Relaxed structures: PtO2 on TeO2

In the stack, the two sheets are strained by up to about 3% to share a cell.

The stack (O88Pt20Te24), relaxed in r2SCAN+rVV10:
132
Lattice="11.5157 0 0 4.0977 14.8552 0 0 0 22.5412" pbc="T T F"
O 2.964 2.056 6.974
O 9.245 2.332 7.016
O 7.487 4.537 6.982
O 2.253 4.806 7.011
O 12.008 7.011 6.972
O 6.776 7.286 7.019
O 5.013 9.485 6.98
O 11.294 9.76 7.014
O 9.537 11.965 6.985
O 4.301 12.234 7.023
O 14.059 14.436 6.978
O 8.822 14.708 7.017
Te 8.411 0.692 7.525
Te 1.417 3.17 7.527
Te 5.941 5.647 7.535
Te 10.458 8.121 7.521
Te 3.465 10.596 7.534
Te 7.988 13.073 7.542
Te 4.768 1.787 7.561
Te 9.292 4.267 7.575
Te 2.296 6.742 7.564
Te 6.816 9.219 7.573
Te 11.339 11.694 7.579
Te 4.344 14.169 7.577
O 11.715 1.184 8.629
O 4.727 3.653 8.621
O 9.252 6.129 8.64
O 13.77 8.601 8.63
O 6.774 11.091 8.639
O 11.301 13.557 8.647
O 6.962 1.761 8.665
O 11.48 4.26 8.665
O 4.485 6.732 8.671
O 9.004 9.205 8.662
O 13.534 11.677 8.678
O 6.533 14.156 8.678
O 9.085 0.696 9.308
O 4.314 1.291 9.341
O 2.09 3.178 9.309
O 6.612 5.661 9.318
O 1.841 6.237 9.339
O 11.125 8.122 9.304
O 4.14 10.599 9.317
O 8.659 13.089 9.326
O 8.835 3.769 9.352
O 6.363 8.727 9.354
O 10.884 11.193 9.356
O 3.887 13.678 9.358
Te 11.261 0.699 10.41
Te 7.639 1.78 10.447
Te 4.275 3.152 10.398
Te 12.155 4.272 10.447
Te 8.795 5.638 10.42
Te 13.298 8.102 10.405
Te 9.676 9.21 10.444
Te 6.331 10.595 10.418
Te 10.854 13.064 10.428
Te 5.15 6.739 10.454
Te 14.204 11.672 10.461
Te 7.2 14.171 10.461
O 11.302 2.641 10.941
O 4.335 5.084 10.946
O 8.808 7.581 10.948
O 13.344 10.033 10.947
O 6.806 0.14 10.978
O 1.554 0.446 10.986
O 6.085 2.881 10.964
O 10.603 5.382 11.014
O 3.581 7.826 11.008
O 8.147 10.353 10.984
O 6.363 12.533 10.976
O 12.666 12.793 11.006
O 8.238 1.171 13.64
O 9.051 4.133 13.646
O 12.149 4.876 13.649
O 12.963 7.849 13.648
O 10.698 10.078 13.639
O 8.435 12.311 13.648
O 11.501 13.05 13.648
O 14.61 13.788 13.647
O 5.145 0.423 13.654
O 11.323 1.893 13.662
O 2.895 2.652 13.657
O 5.967 3.402 13.675
O 3.706 5.625 13.674
O 6.791 6.362 13.654
O 9.881 7.107 13.653
O 4.544 8.598 13.666
O 7.603 9.33 13.663
O 13.791 10.834 13.658
O 5.347 11.552 13.667
O 6.178 14.527 13.668
Pt 0.314 0.164 14.595
Pt 3.394 0.911 14.596
Pt 6.474 1.656 14.584
Pt 9.561 2.395 14.584
Pt 1.129 3.136 14.587
Pt 4.212 3.887 14.603
Pt 7.296 4.626 14.595
Pt 10.381 5.368 14.578
Pt 1.949 6.113 14.593
Pt 5.032 6.856 14.598
Pt 8.118 7.596 14.587
Pt 11.2 8.341 14.583
Pt 2.771 9.087 14.582
Pt 5.855 9.823 14.609
Pt 8.935 10.568 14.578
Pt 12.019 11.314 14.578
Pt 3.59 12.055 14.6
Pt 6.675 12.792 14.592
Pt 9.753 13.54 14.589
Pt 12.838 14.282 14.57
O 10.059 0.655 15.518
O 1.63 1.403 15.53
O 4.719 2.144 15.529
O 7.798 2.886 15.522
O 10.883 3.629 15.518
O 2.442 4.375 15.528
O 5.535 5.12 15.536
O 8.628 5.858 15.52
O 11.696 6.603 15.519
O 3.268 7.352 15.527
O 6.362 8.081 15.534
O 9.439 8.832 15.518
O 12.525 9.578 15.514
O 4.084 10.315 15.536
O 7.187 11.058 15.529
O 10.257 11.798 15.515
O 13.334 12.552 15.519
O 4.92 13.282 15.533
O 7.991 14.028 15.529
O 11.083 14.774 15.514
